Relaxed surfaces of KH8C12Ba4 (P3m1)

Miller indices refer to the conventional cell with roughly a = 4.3 Å, c = 20.9 Å. A slab's termination, or an adsorbate's site, needn't be the most stable one. Unless it was free, the lattice is the bulk crystal's, which may come from another functional.

A (0001) slab (4 Ba, 12 C, 8 H and 1 K atoms), relaxed in r2SCAN+rVV10 with the first 8 atoms held:
25
Lattice="4.3014 0 0 -2.1507 3.7251 0 0 0 33.5451" pbc="T T F"
H 0 2.483 13.644
Ba 2.151 1.242 13.713
H 0 0 15.233
H 2.151 1.242 16.817
Ba 0 2.483 16.753
H 0 0 18.357
H 0 2.483 19.421
Ba 2.151 1.242 19.76
C 1.434 0 7.895
C 2.868 0 7.895
C -0.717 1.242 7.895
C 0.717 1.242 7.895
C -1.434 2.483 7.895
C 1.434 2.483 7.895
Ba 0 2.483 10.702
H 2.151 1.242 11.045
H 0 0 12.105
C 1.434 0.001 22.567
C 2.868 0.001 22.567
C 0.717 1.241 22.567
C 3.584 1.241 22.567
C 1.434 2.483 22.567
C 2.867 2.483 22.567
K 0 0 25.678
H 0 2.483 25.705

A (0001) slab (4 Ba, 12 C, 8 H and 1 K atoms), relaxed in r2SCAN+rVV10 with the first 8 atoms held:
25
Lattice="4.3014 0 0 -2.1507 3.7251 0 0 0 33.5873" pbc="T T F"
Ba 0 2.483 13.826
H 2.151 1.242 14.17
H 0 0 15.23
Ba 2.151 1.242 16.835
H 0 2.483 16.766
H 0 0 18.355
H 2.151 1.242 19.939
Ba 0 2.483 19.875
K 0 0 7.9
H 0 2.483 7.874
C 1.434 0 11.018
C 2.868 0 11.018
C -0.717 1.242 11.018
C 0.717 1.242 11.018
C -1.434 2.483 11.018
C 1.434 2.483 11.018
H 0 0 21.482
H 0 2.483 22.541
Ba 2.151 1.242 22.885
C 1.434 0 25.69
C 2.867 0 25.69
C -0.717 1.242 25.69
C 0.717 1.242 25.69
C -1.434 2.483 25.69
C 1.434 2.483 25.69

A (10-10) slab (16 Ba, 48 C, 32 H and 4 K atoms), relaxed in r2SCAN+rVV10 with the first 34 atoms held:
100
Lattice="4.3014 0 0 0 20.8203 0 0 0 29.4599" pbc="T T F"
C 1.434 3.084 12.867
C 2.867 3.084 12.867
Ba 0 5.889 12.867
H 0 8.828 12.867
Ba 0 11.937 12.867
H 0 14.605 12.867
C 1.434 17.75 12.868
C 2.867 17.75 12.868
H 0 20.783 12.867
C 0.717 3.084 14.109
C 3.584 3.084 14.109
H 2.151 6.232 14.109
Ba 2.151 8.897 14.109
H 2.151 12.001 14.109
Ba 2.151 14.944 14.109
C 0.717 17.75 14.11
C 3.584 17.75 14.11
K 0 0.009 15.351
C 1.434 3.084 15.351
C 2.868 3.084 15.351
H 0 7.292 15.351
H 0 10.417 15.351
H 0 13.541 15.351
C 1.434 17.75 15.35
C 2.868 17.75 15.35
C 0.717 3.084 16.593
C 3.585 3.084 16.593
Ba 2.151 5.889 16.593
H 2.151 8.828 16.593
Ba 2.151 11.937 16.593
H 2.151 14.605 16.593
C 0.716 17.75 16.593
C 3.585 17.75 16.593
H 2.151 20.783 16.593
H 0 12.152 6.803
H 0 12.854 7.068
K 0 0.102 7.848
C 1.502 3.071 7.983
C 2.799 3.071 7.983
C 1.516 17.845 8.002
C 2.786 17.845 8.002
H 0 7.165 8.118
Ba 2.151 5.854 8.739
H 2.151 9.274 8.892
H 2.151 14.356 8.897
H 2.151 0.032 9.143
C 0.709 3.067 9.16
C 3.592 3.067 9.16
Ba 2.151 11.842 9.182
C 0.706 17.843 9.158
C 3.596 17.843 9.158
H 0 12.213 10.216
Ba 0 8.65 10.284
Ba 0 15.059 10.255
C 1.435 3.078 10.398
C 2.867 3.078 10.398
H 0 6.103 10.351
C 1.436 17.819 10.399
C 2.865 17.819 10.399
H 2.151 10.451 11.522
H 2.151 13.479 11.498
K 2.151 0.029 11.621
C 0.716 3.082 11.636
C 3.585 3.082 11.636
H 2.151 7.318 11.593
C 0.714 17.781 11.637
C 3.588 17.781 11.637
C 1.435 3.078 17.824
C 2.867 3.078 17.824
C 1.435 17.744 17.825
C 2.866 17.744 17.825
H 0 11.811 17.908
H 0 6.244 18.009
Ba 0 8.892 17.993
Ba 0 14.989 17.983
C 0.714 3.055 19.06
C 3.587 3.055 19.06
H 2.151 13.477 19.146
C 0.719 17.729 19.063
C 3.582 17.729 19.063
K 2.151 20.688 19.174
H 2.151 10.412 19.305
H 2.151 7.458 19.402
H 0 0.21 20.111
C 1.447 3.044 20.3
C 2.855 3.044 20.3
C 1.432 17.646 20.305
C 2.87 17.646 20.305
Ba 0 12.031 20.366
Ba 0 5.749 20.586
H 0 9.195 20.628
H 0 14.516 20.687
C 0.636 3.045 21.456
C 3.665 3.045 21.456
C 0.671 17.371 21.48
C 3.63 17.371 21.48
Ba 2.151 9.026 21.696
H 2.151 6.538 21.972
Ba 2.151 15.227 22.046
H 2.151 11.74 22.062

A (10-10) slab (16 Ba, 48 C, 32 H and 4 K atoms), relaxed in r2SCAN+rVV10 with the first 42 atoms held:
100
Lattice="4.3014 0 0 0 20.8203 0 0 0 30.7008" pbc="T T F"
C 1.434 3.084 12.867
C 2.867 3.084 12.867
Ba 0 5.889 12.867
H 0 8.828 12.867
Ba 0 11.937 12.867
H 0 14.605 12.867
C 1.434 17.75 12.867
C 2.867 17.75 12.867
H 0 20.783 12.867
C 0.717 3.084 14.109
C 3.584 3.084 14.109
H 2.151 6.232 14.109
Ba 2.151 8.897 14.109
H 2.151 12.001 14.109
Ba 2.151 14.944 14.109
C 0.717 17.75 14.109
C 3.584 17.75 14.109
C 1.434 17.75 15.35
C 2.868 17.75 15.35
K 0 0.009 15.35
C 1.434 3.084 15.35
C 2.868 3.084 15.35
H 0 7.292 15.35
H 0 10.417 15.35
H 0 13.541 15.35
C 0.717 3.084 16.592
C 3.585 3.084 16.592
Ba 2.151 5.889 16.592
H 2.151 8.828 16.592
Ba 2.151 11.937 16.592
H 2.151 14.605 16.592
C 0.716 17.75 16.592
C 3.585 17.75 16.592
H 2.151 20.783 16.592
C 1.434 3.084 17.834
C 2.868 3.084 17.834
H 0 6.232 17.834
Ba 0 8.897 17.834
H 0 12.001 17.834
Ba 0 14.944 17.834
C 1.433 17.75 17.834
C 2.868 17.75 17.834
K 0 0.094 7.806
C 1.507 2.927 7.999
C 2.795 2.927 7.999
H 0 7.009 8.067
H 0 10.451 8.355
Ba 2.151 5.932 8.726
Ba 2.151 11.551 8.943
H 2.151 14.213 8.888
H 2.151 8.679 9.028
H 2.151 20.563 8.99
C 0.708 2.979 9.168
C 3.593 2.979 9.168
C 0.632 17.861 9.251
C 3.669 17.861 9.251
Ba 0 8.664 10.262
H 0 12.282 10.309
Ba 0 14.879 10.25
C 1.435 3.022 10.403
C 2.867 3.022 10.403
H 0 5.977 10.374
C 1.448 17.783 10.399
C 2.853 17.783 10.399
K 2.151 20.783 11.542
C 0.715 3.054 11.639
C 3.586 3.054 11.639
H 2.151 10.422 11.617
C 0.714 17.753 11.634
C 3.587 17.753 11.634
H 2.151 7.211 11.739
H 2.151 13.685 11.712
C 0.713 3.069 19.069
C 3.589 3.069 19.069
C 0.715 17.759 19.062
C 3.587 17.759 19.062
K 2.151 0.075 19.18
H 2.151 10.382 19.246
H 2.151 13.527 19.172
H 2.151 7.371 19.271
H 0 20.402 20.158
C 1.448 3.065 20.311
C 2.853 3.065 20.311
H 0 14.708 20.344
C 1.437 17.748 20.299
C 2.865 17.748 20.299
Ba 0 12.154 20.399
Ba 0 5.805 20.461
H 0 8.712 20.531
C 0.634 3.064 21.463
C 3.668 3.064 21.463
C 0.704 17.753 21.534
C 3.598 17.753 21.534
Ba 2.151 9.023 21.563
H 2.151 11.586 21.822
H 2.151 6.513 21.853
Ba 2.151 14.908 21.91
H 0 13.634 22.569
C 1.515 17.71 22.685
C 2.787 17.71 22.685
